Monoclinic PbMn2I6 from first principles

The starting structure is a guess, made by putting other elements into another crystal's structure, and relaxing or resizing it with learned potentials.

Method
The geometry is from r2SCAN+rVV10 (our DFT code, 500 eV cutoff) under symmetry constraints. Single-point runs followed with the hybrid HSE06 (our DFT code). Values from rVV10 (our DFT code) follow a separate relaxation.

Computing times, on virtual CPUs of a shared AMD EPYC server
Method | k-points | One run
r2SCAN+rVV10 (our DFT code) | 7×4×7 | 2.5 min on 4 CPUs
rVV10 (our DFT code) | 7×4×7 | 3 min on 2 CPUs
r2SCAN+rVV10 (our DFT code, second run) | 7×4×7 | 2.2 min on 4 CPUs
TASK (VASP) | 7×4×7 | not given
PBEsol0 (our DFT code) | 4×2×4 | 2.8 min on 4 CPUs
HSE06 (our DFT code) | 4×2×4 | 3.5 min on 4 CPUs
PBEsol+DMFT (w2dynamics) | 8×4×8 | not given
One run is the wall time to compute the 9-atom cell from scratch, at fixed geometry with those k-points, plus any analysis of its bands, orbitals and charges, which differs between methods. DMFT's k-points and times are for primitive cells, which can have fewer atoms, and one run covers its bands and all the iterations of its loop.

Spin-orbit coupling is left out of the properties listed below, though the crystal holds I and Pb. The formation energy's elemental references include the I2 molecule and antiferromagnetic fcc Mn. Bulk PbMn2I6 was computed with parallel spins. At its relaxed geometry under rVV10, the lower of two antiparallel starts ends within 15 meV per magnetic atom, so the true order is left open.

Properties
Property | r2SCAN+rVV10 | HSE06 | rVV10
Band gap (eV) | 2.31 | 3.30 | 1.21
Formation energy (eV/atom) | −1.055 | n/a | −0.795
Spin moment per atom (μB) | 1.11 | 1.11 | 1.11
Volume per atom (Å³) | 36.82 | n/a | 37.10
Harmonic-mean electron mass (m_e) | 1.304 | n/a | n/a

In r2SCAN+rVV10 the valence edge is mainly I p and Mn d; the conduction edge is mainly Mn d. Dynamical mean-field theory (PBEsol+DMFT in w2dynamics; U = 6.8 eV and J = 0.76 eV on Mn d; a static U of 3 eV on I p) describes the paramagnet at 600 K. Such results depend on U and J, and a gap is typically 0.6 eV off. The paramagnet is an insulator, whose states are 16% Mn d just below the gap and 0% just above. It has a gap of about 3.0 eV and unscreened d moments of up to 4.9 μB.

Stability
At 0 K, r2SCAN+rVV10 finds no imaginary vibration at the zone centre.

Structure
The crystal is monoclinic (C2/m). Its primitive cell in fractional coordinates:
a, b, c = 4.231, 8.749, 9.395 Å; α, β, γ = 101.72°, 103.01°, 90°
Mn 0.3304 0.6583 0.6609
Mn 0.6696 0.3417 0.3391
I 0.1779 0.1136 0.3558
I 0.8221 0.8864 0.6442
I 0.1687 0.5731 0.3374
I 0.8313 0.4269 0.6626
I 0.4928 0.7239 0.9855
I 0.5072 0.2761 0.0145
Pb 0 0 0